Relaxed crystal structures

Ni15Zn4As (P4/mmm), relaxed in r2SCAN:
{"group": "P4/mmm", "cell": {"a": 3.532, "c": 17.713}, "sites": [["Ni", "1a", 0, 0, 0], ["Ni", "2e", 0, 0.5, 0.5], ["Ni", "2g", 0, 0, 0.2], ["Ni", "2g", 0, 0, 0.4003], ["Ni", "4i", 0, 0.5, 0.1002], ["Ni", "4i", 0, 0.5, 0.3006], ["Zn", "2h", 0.5, 0.5, 0.2013], ["Zn", "2h", 0.5, 0.5, 0.4003], ["As", "1c", 0.5, 0.5, 0]]}

Cu4ZnS5 (P3m1), relaxed in r2SCAN:
{"group": "P3m1", "cell": {"a": 3.729, "c": 14.469}, "sites": [["S", "1a", 0, 0, 0.0729], ["Cu", "1b", "1/3", "2/3", 0.1248], ["S", "1b", "1/3", "2/3", 0.2811], ["Zn", "1c", "2/3", "1/3", 0.3373], ["S", "1c", "2/3", "1/3", 0.501], ["Cu", "1b", "1/3", "2/3", 0.5426], ["Cu", "1c", "2/3", "1/3", 0.6791], ["S", "1b", "1/3", "2/3", 0.7196], ["Cu", "1b", "1/3", "2/3", 0.8761], ["S", "1a", 0, 0, 0.9272]]}

Cu3Zn2S5 (R3m), relaxed in r2SCAN:
{"group": "R3m", "cell": {"a": 3.715, "c": 45.52}, "sites": [["Cu", "3a", 0, 0, 0], ["S", "3a", 0, 0, 0.05], ["Cu", "3a", 0, 0, 0.3983], ["S", "3a", 0, 0, 0.4473], ["Cu", "3a", 0, 0, 0.7966], ["S", "3a", 0, 0, 0.8465], ["Zn", "3a", 0, 0, 0.198], ["S", "3a", 0, 0, 0.2492], ["Zn", "3a", 0, 0, 0.601], ["S", "3a", 0, 0, 0.652]]}

Cu5Zn3FeS9 (P31m), relaxed in r2SCAN:
{"group": "P31m", "cell": {"a": 6.442, "c": 9.126}, "sites": [["Fe", "1a", 0, 0, 0.0012], ["Cu", "2b", "1/3", "2/3", 0.0009], ["S", "1a", 0, 0, 0.2482], ["S", "2b", "1/3", "2/3", 0.247], ["Cu", "3c", 0.3394, 0, 0.3243], ["S", "3c", 0.3339, 0, 0.5753], ["Zn", "3c", 0.6668, 0, 0.6637], ["S", "3c", 0.6677, 0, 0.9209]]}

Cu3ZnMnS5 (R3m), relaxed in r2SCAN:
{"group": "R3m", "cell": {"a": 3.73, "c": 45.755}, "sites": [["Cu", "3a", 0, 0, 0], ["S", "3a", 0, 0, 0.0495], ["Cu", "3a", 0, 0, 0.3972], ["S", "3a", 0, 0, 0.4461], ["Cu", "3a", 0, 0, 0.7948], ["S", "3a", 0, 0, 0.8448], ["Zn", "3a", 0, 0, 0.1955], ["S", "3a", 0, 0, 0.2469], ["Mn", "3a", 0, 0, 0.6013], ["S", "3a", 0, 0, 0.6524]]}

Cu15Zn20FeS36 (P3m1), relaxed in r2SCAN:
{"group": "P3m1", "cell": {"a": 7.506, "c": 27.39}, "sites": [["Fe", "1a", 0, 0, 0.0014], ["Cu", "3d", 0.5022, 0.4978, 0.0013], ["S", "1a", 0, 0, 0.0835], ["S", "3d", 0.4994, 0.5006, 0.0837], ["Cu", "1b", "1/3", "2/3", 0.1072], ["Cu", "3d", 0.8307, 0.1693, 0.1073], ["S", "1b", "1/3", "2/3", 0.1889], ["S", "3d", 0.8331, 0.1669, 0.1896], ["Cu", "1c", "2/3", "1/3", 0.213], ["Cu", "3d", 0.1661, 0.8339, 0.2128], ["S", "1c", "2/3", "1/3", 0.2948], ["S", "3d", 0.1663, 0.8337, 0.2945], ["Cu", "1a", 0, 0, 0.3197], ["Cu", "3d", 0.5001, 0.4999, 0.3193], ["S", "1a", 0, 0, 0.4029], ["S", "3d", 0.4999, 0.5001, 0.4026], ["Zn", "1b", "1/3", "2/3", 0.4318], ["Zn", "3d", 0.8332, 0.1668, 0.4318], ["S", "1b", "1/3", "2/3", 0.5172], ["S", "3d", 0.8332, 0.1668, 0.5172], ["Zn", "1c", "2/3", "1/3", 0.5467], ["Zn", "3d", 0.1667, 0.8333, 0.5466], ["S", "1c", "2/3", "1/3", 0.6319], ["S", "3d", 0.1667, 0.8333, 0.6317], ["Zn", "1a", 0, 0, 0.6613], ["Zn", "3d", 0.4999, 0.5001, 0.6613], ["S", "1a", 0, 0, 0.7464], ["S", "3d", 0.4998, 0.5002, 0.7465], ["Zn", "1b", "1/3", "2/3", 0.7764], ["Zn", "3d", 0.8333, 0.1667, 0.7759], ["S", "1b", "1/3", "2/3", 0.8616], ["S", "3d", 0.833, 0.167, 0.8609], ["Zn", "1c", "2/3", "1/3", 0.8916], ["Zn", "3d", 0.166, 0.834, 0.8906], ["S", "1c", "2/3", "1/3", 0.976], ["S", "3d", 0.1666, 0.8334, 0.9757]]}

Cu11Zn4GeSe16 (R3m), relaxed in r2SCAN:
{"group": "R3m", "cell": {"a": 7.812, "c": 38.182}, "sites": [["Ge", "3a", 0, 0, 0.0006], ["Cu", "9b", 0.496, 0.504, 0.0016], ["Se", "3a", 0, 0, 0.0632], ["Se", "9b", 0.5007, 0.4993, 0.0632], ["Cu", "3a", 0, 0, 0.7486], ["Cu", "9b", 0.5037, 0.4963, 0.7487], ["Se", "3a", 0, 0, 0.8103], ["Se", "9b", 0.501, 0.499, 0.8106], ["Cu", "3a", 0, 0, 0.4981], ["Cu", "9b", 0.4999, 0.5001, 0.4964], ["Se", "3a", 0, 0, 0.5615], ["Se", "9b", 0.5013, 0.4987, 0.5594], ["Zn", "3a", 0, 0, 0.2504], ["Zn", "9b", 0.5025, 0.4975, 0.2482], ["Se", "3a", 0, 0, 0.314], ["Se", "9b", 0.4975, 0.5025, 0.3135]]}

Cu4Zn5CoS10 (R3m), relaxed in r2SCAN:
{"group": "R3m", "cell": {"a": 3.745, "c": 91.195}, "sites": [["Cu", "3a", 0, 0, 0], ["S", "3a", 0, 0, 0.0249], ["Cu", "3a", 0, 0, 0.6987], ["S", "3a", 0, 0, 0.7233], ["Cu", "3a", 0, 0, 0.3971], ["S", "3a", 0, 0, 0.4216], ["Cu", "3a", 0, 0, 0.0957], ["S", "3a", 0, 0, 0.1207], ["Zn", "3a", 0, 0, 0.7962], ["S", "3a", 0, 0, 0.8218], ["Zn", "3a", 0, 0, 0.4974], ["S", "3a", 0, 0, 0.5229], ["Zn", "3a", 0, 0, 0.1985], ["S", "3a", 0, 0, 0.2241], ["Co", "3a", 0, 0, 0.8989], ["S", "3a", 0, 0, 0.924], ["Zn", "3a", 0, 0, 0.5996], ["S", "3a", 0, 0, 0.6251], ["Zn", "3a", 0, 0, 0.3009], ["S", "3a", 0, 0, 0.3263]]}

Cu15Zn8GeS24 (P3m1), relaxed in r2SCAN:
{"group": "P3m1", "cell": {"a": 7.446, "c": 18.135}, "sites": [["Ge", "1a", 0, 0, 0.0007], ["Cu", "3d", 0.5046, 0.4954, 0.0042], ["S", "1a", 0, 0, 0.1238], ["S", "3d", 0.4988, 0.5012, 0.127], ["Cu", "1b", "1/3", "2/3", 0.1637], ["Cu", "3d", 0.8291, 0.1709, 0.1635], ["S", "1b", "1/3", "2/3", 0.2871], ["S", "3d", 0.8328, 0.1672, 0.2875], ["Cu", "1c", "2/3", "1/3", 0.3252], ["Cu", "3d", 0.1661, 0.8339, 0.3246], ["S", "1c", "2/3", "1/3", 0.4487], ["S", "3d", 0.1661, 0.8339, 0.4478], ["Cu", "1a", 0, 0, 0.4873], ["Cu", "3d", 0.4995, 0.5005, 0.4868], ["S", "1a", 0, 0, 0.613], ["S", "3d", 0.4992, 0.5008, 0.6132], ["Zn", "1b", "1/3", "2/3", 0.6594], ["Zn", "3d", 0.833, 0.167, 0.6567], ["S", "1b", "1/3", "2/3", 0.7902], ["S", "3d", 0.8322, 0.1678, 0.7862], ["Zn", "1c", "2/3", "1/3", 0.8346], ["Zn", "3d", 0.1643, 0.8357, 0.8305], ["S", "1c", "2/3", "1/3", 0.9611], ["S", "3d", 0.1668, 0.8332, 0.9611]]}

Cu8Zn3GeS12 (Cm), relaxed in r2SCAN:
{"group": "Cm", "cell": {"a": 6.442, "b": 11.156, "c": 12.271, "beta": 100.13}, "sites": [["Ge", "2a", 0.0002, 0, 0.0004], ["Cu", "4b", 0.0021, 0.3334, 0.0056], ["S", "2a", 0.0618, 0, 0.1858], ["S", "4b", 0.0636, 0.3334, 0.1902], ["Cu", "2a", 0.7389, 0, 0.2455], ["Cu", "4b", 0.7532, 0.3286, 0.2447], ["S", "2a", 0.8104, 0, 0.431], ["S", "4b", 0.81, 0.3333, 0.4302], ["Cu", "2a", 0.4958, 0, 0.4885], ["Cu", "4b", 0.4963, 0.3329, 0.4885], ["S", "2a", 0.5573, 0, 0.6791], ["S", "4b", 0.5607, 0.3323, 0.6791], ["Zn", "2a", 0.245, 0, 0.7433], ["Zn", "4b", 0.2492, 0.3347, 0.7433], ["S", "2a", 0.3121, 0, 0.9406], ["S", "4b", 0.3144, 0.3341, 0.9404]]}

Cu11Zn6GeSe3S15 (P31m), relaxed in r2SCAN:
{"group": "P31m", "cell": {"a": 6.511, "c": 18.324}, "sites": [["Ge", "1a", 0, 0, -0.0056], ["Cu", "2b", "1/3", "2/3", 0.006], ["S", "1a", 0, 0, 0.1166], ["S", "2b", "1/3", "2/3", 0.125], ["Cu", "3c", 0.3392, 0, 0.1576], ["S", "3c", 0.3327, 0, 0.2805], ["Cu", "3c", 0.6666, 0, 0.3158], ["S", "3c", 0.6673, 0, 0.4381], ["Cu", "1a", 0, 0, 0.4755], ["Cu", "2b", "1/3", "2/3", 0.4747], ["S", "1a", 0, 0, 0.6008], ["S", "2b", "1/3", "2/3", 0.6005], ["Zn", "3c", 0.3341, 0, 0.642], ["S", "3c", 0.3353, 0, 0.7718], ["Zn", "3c", 0.6697, 0, 0.8133], ["Se", "3c", 0.6588, 0, 0.9493]]}

Cu11Zn3GeS15 (Cm), relaxed in r2SCAN:
{"group": "Cm", "cell": {"a": 6.411, "b": 11.112, "c": 15.232, "beta": 97.95}, "sites": [["Ge", "2a", -0.0004, 0, -0.0003], ["Cu", "4b", 0.0016, 0.3333, 0.006], ["S", "2a", 0.0489, 0, 0.1487], ["S", "4b", 0.0505, 0.3332, 0.1533], ["Cu", "2a", 0.406, 0, 0.1972], ["Cu", "4b", 0.3947, 0.3298, 0.1975], ["S", "2a", 0.4483, 0, 0.3464], ["S", "4b", 0.449, 0.3337, 0.3465], ["Cu", "2a", 0.7969, 0, 0.3932], ["Cu", "4b", 0.7976, 0.3331, 0.3927], ["S", "2a", 0.848, 0, 0.5417], ["S", "4b", 0.8474, 0.3331, 0.5412], ["Cu", "2a", 0.1977, 0, 0.5887], ["Cu", "4b", 0.1961, 0.3332, 0.5891], ["S", "2a", 0.2497, 0, 0.7412], ["S", "4b", 0.2464, 0.3322, 0.7418], ["Zn", "2a", 0.6011, 0, 0.7942], ["Zn", "4b", 0.5967, 0.3348, 0.794], ["S", "2a", 0.6512, 0, 0.9519], ["S", "4b", 0.65, 0.3338, 0.9518]]}

Cu11Zn3GeS15 (P31m), relaxed in r2SCAN:
{"group": "P31m", "cell": {"a": 6.514, "c": 14.418}, "sites": [["S", "3c", 0.6672, 0, 0.0729], ["Cu", "3c", 0.3343, 0, 0.1231], ["S", "3c", 0.3352, 0, 0.2815], ["Zn", "3c", 0.669, 0, 0.335], ["S", "3c", 0.6676, 0, 0.5003], ["Ge", "1a", 0, 0, 0.5438], ["Cu", "2b", "1/3", "2/3", 0.5521], ["S", "1a", 0, 0, 0.7052], ["S", "2b", "1/3", "2/3", 0.7148], ["Cu", "3c", 0.334, 0, 0.7267], ["Cu", "1a", 0, 0, 0.8899], ["Cu", "2b", "1/3", "2/3", 0.8755], ["S", "3c", 0.6634, 0, 0.9268]]}
